Relaxed structures: Im-3m Li(100) on Fd-3m HfMo2(100)

5 cells of Li(100) on 2 of HfMo2(100), with [012] along [001]; the film is strained by −3.0% and −3.0% in the plane and +6.1% along its normal. The learned potential PET-MAD placed the film on the substrate, for up to three pairs of terminations. DFT then relaxed up to 6 Å on each side of the interface, with the rest of the substrate held and the rest of the film rigid, and the same atoms of each slab alone.

The interface (14 Hf, 35 Li and 28 Mo atoms), relaxed in r2SCAN+rVV10:
77
Lattice="5.3282 5.3282 0 -5.3282 5.3282 0 0 0 38.4" pbc="T T F"
Hf 0.024 2.668 7.119
Hf 0.024 7.996 7.119
Mo -2.657 4.07 7.864
Mo 2.671 4.07 7.864
Mo -2.666 6.585 7.862
Mo 2.662 6.585 7.862
Hf -5.319 5.331 8.787
Hf 0.009 5.331 8.787
Mo -1.323 2.664 9.701
Mo 1.336 2.664 9.707
Mo -1.323 7.992 9.701
Mo 1.336 7.993 9.707
Hf -2.661 5.329 10.623
Hf 2.667 5.329 10.623
Mo 0.001 1.327 11.562
Mo 0.001 3.995 11.561
Mo 0.001 6.656 11.562
Mo 0.001 9.323 11.561
Hf -2.664 2.664 12.496
Hf 2.664 2.664 12.496
Mo -3.996 5.328 13.438
Mo -1.332 5.328 13.438
Mo 1.332 5.328 13.438
Mo 3.996 5.328 13.438
Hf 0.003 2.667 14.37
Hf -0.001 7.992 14.378
Mo -2.668 4.003 15.322
Mo 2.672 3.992 15.334
Mo -2.654 6.668 15.332
Mo 2.655 6.654 15.325
Hf 0 0.022 16.235
Hf 0.003 5.312 16.242
Mo -1.363 2.667 17.185
Mo 1.365 2.675 17.209
Mo 1.325 7.994 17.212
Mo -1.312 7.997 17.251
Hf -2.655 5.333 18.11
Hf 2.66 5.34 18.132
Mo 0.021 9.57 18.922
Mo -0.036 1.271 19.015
Mo 0.045 4.095 19.036
Mo -0.021 6.423 18.974
Li 2.639 7.985 19.709
Li -2.664 7.989 19.859
Li -1.366 5.147 21.098
Li -3.971 5.333 21.074
Li 3.903 5.396 21.253
Li -0.21 8.155 21.445
Li 1.239 5.521 21.468
Li 0.249 2.595 21.786
Li -2.75 2.986 22.315
Li -2.287 6.816 22.964
Li 2.44 3.901 23.871
Li -4.275 5.117 23.93
Li -0.737 4.422 24.037
Li 3.687 6.533 24.123
Li 0.437 7.342 24.128
Li 0.335 2.232 25.926
Li -2.862 3.298 25.926
Li 1.4 5.429 25.926
Li -1.796 6.495 25.926
Li -0.731 9.692 25.926
Li 2.465 3.3 27.717
Li -0.732 4.365 27.717
Li -3.929 5.431 27.717
Li 3.531 6.497 27.717
Li 0.334 7.562 27.717
Li 0.335 2.238 29.527
Li -2.862 3.303 29.527
Li 1.401 5.435 29.527
Li -1.796 6.5 29.527
Li -0.731 9.697 29.527
Li 2.466 3.303 31.47
Li -0.731 4.369 31.47
Li -3.928 5.434 31.47
Li 3.532 6.5 31.47
Li 0.335 7.566 31.47

The slab of Fd-3m HfMo2(100) alone (14 Hf and 28 Mo atoms), relaxed in r2SCAN+rVV10:
42
Lattice="5.3282 5.3282 0 -5.3282 5.3282 0 0 0 25.6" pbc="T T F"
Hf 0.024 2.668 6.847
Hf 0.024 7.996 6.847
Mo -2.657 4.07 7.592
Mo 2.671 4.07 7.592
Mo -2.666 6.585 7.591
Mo 2.662 6.585 7.591
Hf -5.319 5.331 8.516
Hf 0.009 5.331 8.516
Mo -1.323 2.664 9.43
Mo 1.336 2.664 9.435
Mo -1.323 7.992 9.43
Mo 1.336 7.993 9.435
Hf -2.661 5.329 10.352
Hf 2.667 5.329 10.352
Mo 0.001 1.327 11.291
Mo 0.001 3.995 11.29
Mo 0.001 6.656 11.291
Mo 0.001 9.323 11.29
Hf -2.664 2.664 12.224
Hf 2.664 2.664 12.224
Mo -3.996 5.328 13.166
Mo -1.332 5.328 13.166
Mo 1.332 5.328 13.166
Mo 3.996 5.328 13.166
Hf 0 2.665 14.102
Hf 0.001 7.992 14.102
Mo -2.665 4 15.058
Mo 2.665 4 15.056
Mo -2.665 6.658 15.057
Mo 2.666 6.658 15.057
Hf 0.001 0.001 15.97
Hf 0 5.329 15.965
Mo -1.355 2.663 16.973
Mo 1.356 2.664 16.973
Mo -1.355 7.994 16.973
Mo 1.353 7.993 16.975
Hf -2.662 5.331 17.844
Hf 2.662 5.327 17.844
Mo -0.004 1.103 18.692
Mo -0.002 4.226 18.676
Mo 0.003 6.433 18.687
Mo 0.001 9.556 18.684

The strained slab of Im-3m Li(100) alone (35 Li atoms), relaxed in r2SCAN+rVV10:
35
Lattice="5.3282 5.3282 0 -5.3282 5.3282 0 0 0 25.6" pbc="T T F"
Li 2.492 3.309 7.028
Li -0.705 4.374 7.028
Li -3.902 5.44 7.028
Li 3.558 6.506 7.028
Li 0.361 7.571 7.028
Li 0.361 2.242 9.088
Li -2.836 3.308 9.088
Li 1.426 5.439 9.088
Li -1.771 6.505 9.088
Li -0.705 9.702 9.088
Li 2.492 3.307 11.028
Li -0.705 4.372 11.028
Li -3.902 5.438 11.028
Li 3.558 6.504 11.028
Li 0.361 7.569 11.028
Li 0.361 2.24 12.799
Li -2.836 3.306 12.799
Li 1.426 5.437 12.799
Li -1.77 6.503 12.799
Li -0.705 9.699 12.799
Li 2.491 3.308 14.59
Li -0.706 4.373 14.59
Li -3.903 5.439 14.59
Li 3.557 6.505 14.59
Li 0.36 7.57 14.59
Li 0.361 2.245 16.4
Li -2.836 3.311 16.4
Li 1.427 5.442 16.4
Li -1.77 6.508 16.4
Li -0.705 9.705 16.4
Li 2.492 3.311 18.343
Li -0.705 4.377 18.343
Li -3.902 5.442 18.343
Li 3.557 6.508 18.343
Li 0.361 7.573 18.343

The interface (14 Hf, 35 Li and 28 Mo atoms), relaxed in r2SCAN+rVV10:
77
Lattice="5.3282 5.3282 0 -5.3282 5.3282 0 0 0 38.4" pbc="T T F"
Mo -2.67 6.685 7.096
Mo 2.658 6.685 7.096
Hf 0.003 0.067 7.865
Hf 0.003 5.395 7.865
Mo -1.339 2.65 8.606
Mo 1.343 2.651 8.61
Mo -1.339 7.978 8.606
Mo 1.343 7.979 8.61
Hf -2.661 5.337 9.578
Hf 2.667 5.337 9.578
Mo 0.002 1.338 10.539
Mo 0.002 3.992 10.467
Mo 0.002 6.666 10.539
Mo 0.002 9.32 10.467
Hf -2.665 2.675 11.447
Hf 2.664 2.675 11.447
Mo -3.996 5.328 12.374
Mo -1.332 5.328 12.374
Mo 1.332 5.328 12.374
Mo 3.996 5.328 12.374
Hf 0 2.664 13.315
Hf 0 7.992 13.315
Mo -2.668 3.994 14.255
Mo 2.66 3.994 14.257
Mo -2.668 6.664 14.266
Mo 2.66 6.663 14.264
Hf -0.02 5.329 15.199
Hf 5.308 5.331 15.198
Mo 1.309 2.668 16.108
Mo 1.305 7.996 16.1
Mo -1.345 2.663 16.19
Mo -1.346 7.996 16.193
Hf -2.71 5.334 17.071
Hf 2.617 5.328 17.075
Mo -0.033 1.339 18.044
Mo -0.024 6.656 18.025
Mo -0.025 9.347 18.035
Mo -0.041 3.992 18.051
Hf 2.552 2.67 18.876
Hf 2.548 7.997 18.855
Mo -4.097 5.3 19.666
Mo 1.181 5.324 19.67
Li -1.507 5.397 19.946
Li 3.887 5.372 20.032
Li -0.052 7.994 20.503
Li -0.094 2.696 20.678
Li 2.311 6.733 21.831
Li 2.423 4.066 21.925
Li -2.346 3.917 21.985
Li -3.381 6.741 22.039
Li -0.518 6.174 22.42
Li 0.183 9.687 22.479
Li -0.842 1.2 23.894
Li 0.347 4.046 23.986
Li 1.364 7.48 24.288
Li -1.796 8.333 24.278
Li -2.885 5.246 24.411
Li 1.371 2.055 25.928
Li -1.826 3.121 25.928
Li 2.436 5.252 25.928
Li -0.761 6.318 25.928
Li 0.305 9.514 25.928
Li -0.762 0.991 27.719
Li 0.304 4.188 27.719
Li -2.893 5.254 27.719
Li 1.37 7.385 27.719
Li -1.827 8.451 27.719
Li 1.371 2.061 29.529
Li -1.826 3.126 29.529
Li 2.436 5.258 29.529
Li -0.76 6.323 29.529
Li 0.305 9.52 29.529
Li -0.761 0.995 31.472
Li 0.305 4.192 31.472
Li -2.892 5.257 31.472
Li 1.37 7.388 31.472
Li -1.826 8.454 31.472

The interface (14 Hf, 35 Li and 28 Mo atoms), relaxed in r2SCAN+rVV10:
77
Lattice="5.3282 5.3282 0 -5.3282 5.3282 0 0 0 38.4" pbc="T T F"
Mo -2.656 4.164 7.247
Mo 2.672 4.164 7.247
Mo -2.656 6.458 7.267
Mo 2.673 6.458 7.267
Hf -5.318 5.33 8.121
Hf 0.011 5.33 8.121
Mo -1.319 2.666 8.98
Mo 1.333 2.67 8.977
Mo -1.319 7.994 8.98
Mo 1.333 7.999 8.977
Hf -2.658 5.327 9.964
Hf 2.67 5.327 9.964
Mo 0.003 1.328 10.855
Mo 0.003 3.996 10.861
Mo 0.003 6.657 10.855
Mo 0.003 9.324 10.861
Hf -2.664 2.665 11.805
Hf 2.665 2.665 11.805
Mo -3.996 5.328 12.741
Mo -1.332 5.328 12.741
Mo 1.332 5.328 12.741
Mo 3.996 5.328 12.741
Hf 0 2.664 13.682
Hf 0 7.992 13.682
Mo -2.669 3.996 14.629
Mo 2.668 3.999 14.627
Mo -2.658 6.654 14.626
Mo 2.658 6.661 14.63
Hf 0.002 0.01 15.577
Hf -0.002 5.317 15.578
Mo -1.361 2.664 16.5
Mo 1.361 2.661 16.493
Mo -1.295 7.99 16.533
Mo 1.294 7.99 16.549
Hf -2.658 5.326 17.417
Hf 2.662 5.324 17.398
Mo 0.005 1.402 18.424
Mo -0.018 3.927 18.428
Mo 0.023 6.449 18.419
Mo 0.01 9.523 18.396
Hf -2.512 7.982 19.133
Hf 2.527 7.993 19.179
Li 3.831 5.521 20.325
Li 1.427 4.996 20.42
Li -1.327 5.25 20.533
Li -3.984 5.469 20.5
Li 0.007 8.03 20.909
Li -0.055 2.629 21.337
Li -3.04 3.698 22.444
Li -2.27 7.255 22.358
Li 1.336 6.257 22.609
Li 4.355 4.726 22.669
Li -0.943 4.97 24.006
Li 2.032 3.842 24.131
Li -4.155 5.984 24.131
Li 3.506 7.111 24.178
Li 0.078 8.093 24.392
Li 0.102 2.8 25.955
Li -3.095 3.865 25.955
Li 4.365 4.931 25.955
Li 1.168 5.997 25.955
Li -2.029 7.062 25.955
Li 2.232 3.867 27.747
Li -0.965 4.933 27.747
Li -4.162 5.999 27.747
Li 3.298 7.064 27.747
Li 0.101 8.13 27.747
Li 0.102 2.805 29.557
Li -3.095 3.871 29.557
Li 4.365 4.936 29.557
Li 1.168 6.002 29.557
Li -2.029 7.068 29.557
Li 2.233 3.87 31.499
Li -0.964 4.936 31.499
Li -4.161 6.002 31.499
Li 3.299 7.068 31.499
Li 0.102 8.133 31.499
